Relaxed structures from a DFT study of these cases:
- As in place of one Al atom in the top plane of the Al-terminated Al3Ti(110) surface
- As in place of one Al atom 1.1 Å below the Al-terminated Al3Ti(110) surface
- As in place of one Al atom 4.0 Å below the Al-terminated Al3Ti(110) surface
- As in place of one Al atom 5.4 Å below the Al-terminated Al3Ti(110) surface

They can include metastable forms, forms that only their symmetry keeps from distorting, and reference structures, such as a clean host or a free molecule. Many lattices were held, and may come from another functional. Learned potentials proposed many of the starting structures, and made any amorphous part.

A slab (41 Al, 1 As and 12 Ti atoms), relaxed in rev-vdW-DF2 with the first 18 atoms held:
54
Lattice="9.1961 0 0 -4.0263 7.6053 0 0 0 24.3" pbc="T T F"
Al 4.598 0 5.5
Al 6.992 1.268 5.5
Al 0.191 2.535 5.5
Al 2.585 3.803 5.5
Al 4.979 5.07 5.5
Al -1.823 6.338 5.5
Ti 0 0 6.854
Al 2.394 1.268 6.854
Ti 4.789 2.535 6.854
Al -2.013 3.803 6.854
Ti 0.381 5.07 6.854
Al 2.776 6.338 6.854
Al 4.598 0 8.209
Al 6.992 1.268 8.209
Al 0.191 2.535 8.209
Al 2.585 3.803 8.209
Al 4.979 5.07 8.209
Al -1.823 6.338 8.209
Ti 2.394 1.267 9.624
Al 4.786 2.538 9.568
Ti 7.181 3.803 9.638
Al 0.381 5.07 9.57
Ti 2.777 6.337 9.638
Al -4.023 7.601 9.568
Al 4.597 0.003 10.928
Al 6.992 1.267 10.916
Al 0.192 2.531 10.927
Al 2.586 3.801 10.937
Al 4.979 5.069 10.939
Al -1.824 6.339 10.937
Ti 9.189 0.003 12.281
Al 2.395 1.267 12.314
Ti 4.797 2.532 12.281
Al -2.009 3.8 12.333
Ti 0.382 5.07 12.276
Al 2.773 6.339 12.333
Al 4.588 0.004 13.603
Al 6.993 1.267 13.621
Al 0.201 2.53 13.602
Al 2.579 3.81 13.646
Al 4.98 5.07 13.634
Al -1.816 6.33 13.646
Ti 2.395 1.267 15.049
Al 4.74 2.57 15.141
Ti 7.178 3.754 15.06
Ti 2.781 6.385 15.06
Al -3.977 7.569 15.141
Al 0.382 5.069 15.191
Al 4.535 0.03 16.235
As 6.993 1.267 16.203
Al 0.255 2.503 16.235
Al 2.603 3.838 16.304
Al 4.979 5.07 16.291
Al -1.84 6.301 16.304

A slab (41 Al, 1 As and 12 Ti atoms), relaxed in rev-vdW-DF2 with the first 18 atoms held:
54
Lattice="9.1961 0 0 -4.0263 7.6053 0 0 0 24.3" pbc="T T F"
Al 4.598 0 5.5
Al 6.992 1.268 5.5
Al 0.191 2.535 5.5
Al 2.585 3.803 5.5
Al 4.979 5.07 5.5
Al -1.823 6.338 5.5
Ti 0 0 6.854
Al 2.394 1.268 6.854
Ti 4.789 2.535 6.854
Al -2.013 3.803 6.854
Ti 0.381 5.07 6.854
Al 2.776 6.338 6.854
Al 4.598 0 8.209
Al 6.992 1.268 8.209
Al 0.191 2.535 8.209
Al 2.585 3.803 8.209
Al 4.979 5.07 8.209
Al -1.823 6.338 8.209
Ti 2.394 1.268 9.615
Al 4.79 2.535 9.558
Ti 7.182 3.802 9.636
Al 0.381 5.069 9.596
Ti 2.777 6.338 9.636
Al 5.169 7.604 9.558
Al 6.993 1.267 10.934
Al 0.192 2.539 10.931
Al 2.581 3.803 10.931
Al 4.979 5.07 10.934
Al -1.818 6.337 10.931
Al 0.57 7.601 10.931
Ti 4.795 2.539 12.248
Ti 5.163 7.602 12.248
Al 2.394 1.267 12.287
Al -2.001 3.81 12.336
Al 2.763 6.331 12.335
Ti 0.381 5.07 12.387
Al 4.577 0.063 13.617
Al 6.992 1.268 13.632
Al 0.211 2.472 13.617
Al 2.625 3.75 13.617
Al 4.979 5.071 13.632
Al -1.863 6.391 13.617
Ti 2.394 1.268 15.014
Al 4.838 2.562 15.097
Ti -1.913 3.856 15.055
Ti 2.675 6.285 15.055
Al 5.12 7.579 15.097
As 0.381 5.07 15.34
Al 4.541 0.088 16.295
Al 6.992 1.267 16.286
Al 0.246 2.446 16.295
Al 2.626 3.706 16.295
Al 4.979 5.07 16.286
Al -1.865 6.434 16.295

A slab (41 Al, 1 As and 12 Ti atoms), relaxed in rev-vdW-DF2 with the first 18 atoms held:
54
Lattice="9.1961 0 0 -4.0263 7.6053 0 0 0 24.3" pbc="T T F"
Al 4.598 0 5.5
Al 6.992 1.268 5.5
Al 0.191 2.535 5.5
Al 2.585 3.803 5.5
Al 4.979 5.07 5.5
Al -1.823 6.338 5.5
Ti 0 0 6.854
Al 2.394 1.268 6.854
Ti 4.789 2.535 6.854
Al -2.013 3.803 6.854
Ti 0.381 5.07 6.854
Al 2.776 6.338 6.854
Al 4.598 0 8.209
Al 6.992 1.268 8.209
Al 0.191 2.535 8.209
Al 2.585 3.803 8.209
Al 4.979 5.07 8.209
Al -1.823 6.338 8.209
Al 4.789 2.535 9.542
Ti 2.384 1.262 9.621
Ti -2.003 3.808 9.621
Al 0.389 5.073 9.564
Al 5.163 7.601 9.564
Ti 2.776 6.338 9.743
Al 4.556 0.057 10.917
Al 6.969 1.335 10.917
Al 0.191 2.535 10.932
Al 2.609 3.736 10.917
Al 5.021 5.013 10.917
Al -1.822 6.337 10.932
Al 2.35 1.244 12.317
Ti 4.789 2.535 12.252
Al -1.968 3.826 12.317
Ti 0.481 5.123 12.264
As 2.776 6.338 12.319
Ti 5.071 7.553 12.264
Al 4.556 0.069 13.627
Al 6.96 1.342 13.627
Al 0.191 2.536 13.637
Al 2.619 3.728 13.627
Al 5.022 5.001 13.627
Al -1.823 6.338 13.637
Ti 2.776 6.338 14.887
Ti 2.391 1.266 15.045
Ti -2.01 3.805 15.045
Al 4.789 2.535 15.223
Al 0.384 5.072 15.16
Al 5.167 7.604 15.16
Al 6.995 1.249 16.259
Al 0.19 2.536 16.279
Al 2.583 3.821 16.259
Al 4.965 5.083 16.259
Al -1.823 6.338 16.279
Al 0.585 7.594 16.259

A slab (41 Al, 1 As and 12 Ti atoms), relaxed in rev-vdW-DF2 with the first 18 atoms held:
54
Lattice="9.1961 0 0 -4.0263 7.6053 0 0 0 24.3" pbc="T T F"
Al 4.598 0 5.5
Al 6.992 1.268 5.5
Al 0.191 2.535 5.5
Al 2.585 3.803 5.5
Al 4.979 5.07 5.5
Al -1.823 6.338 5.5
Ti 0 0 6.854
Al 2.394 1.268 6.854
Ti 4.789 2.535 6.854
Al -2.013 3.803 6.854
Ti 0.381 5.07 6.854
Al 2.776 6.338 6.854
Al 4.598 0 8.209
Al 6.992 1.268 8.209
Al 0.191 2.535 8.209
Al 2.585 3.803 8.209
Al 4.979 5.07 8.209
Al -1.823 6.338 8.209
Al 0.37 5.167 9.533
Al 5.181 7.509 9.533
Al 4.789 2.535 9.559
Ti 2.775 6.338 9.647
Ti 2.349 1.285 9.67
Ti -1.969 3.786 9.67
Al 4.598 0.002 10.937
Al 6.971 1.256 10.936
As 0.19 2.536 10.943
Al 2.606 3.815 10.936
Al 4.979 5.069 10.937
Al -1.823 6.339 10.941
Ti 0.011 0.048 12.236
Ti 0.369 5.025 12.236
Ti 4.788 2.536 12.254
Al 2.775 6.339 12.33
Al 2.471 1.205 12.367
Al 7.106 3.868 12.367
Al 6.995 1.273 13.641
Al 2.582 3.801 13.641
Al 4.962 5.085 13.646
Al 0.589 7.594 13.646
Al 0.191 2.537 13.671
Al -1.823 6.339 13.661
Ti 2.388 1.27 15.045
Ti -2.007 3.804 15.045
Ti 2.775 6.34 15.043
Al 9.192 0.004 15.183
Al 4.788 2.537 15.187
Al 0.385 5.07 15.183
Al 4.598 -0.001 16.291
Al 6.992 1.273 16.288
Al 0.19 2.537 16.319
Al 2.583 3.801 16.288
Al 4.978 5.076 16.29
Al -1.823 6.339 16.303
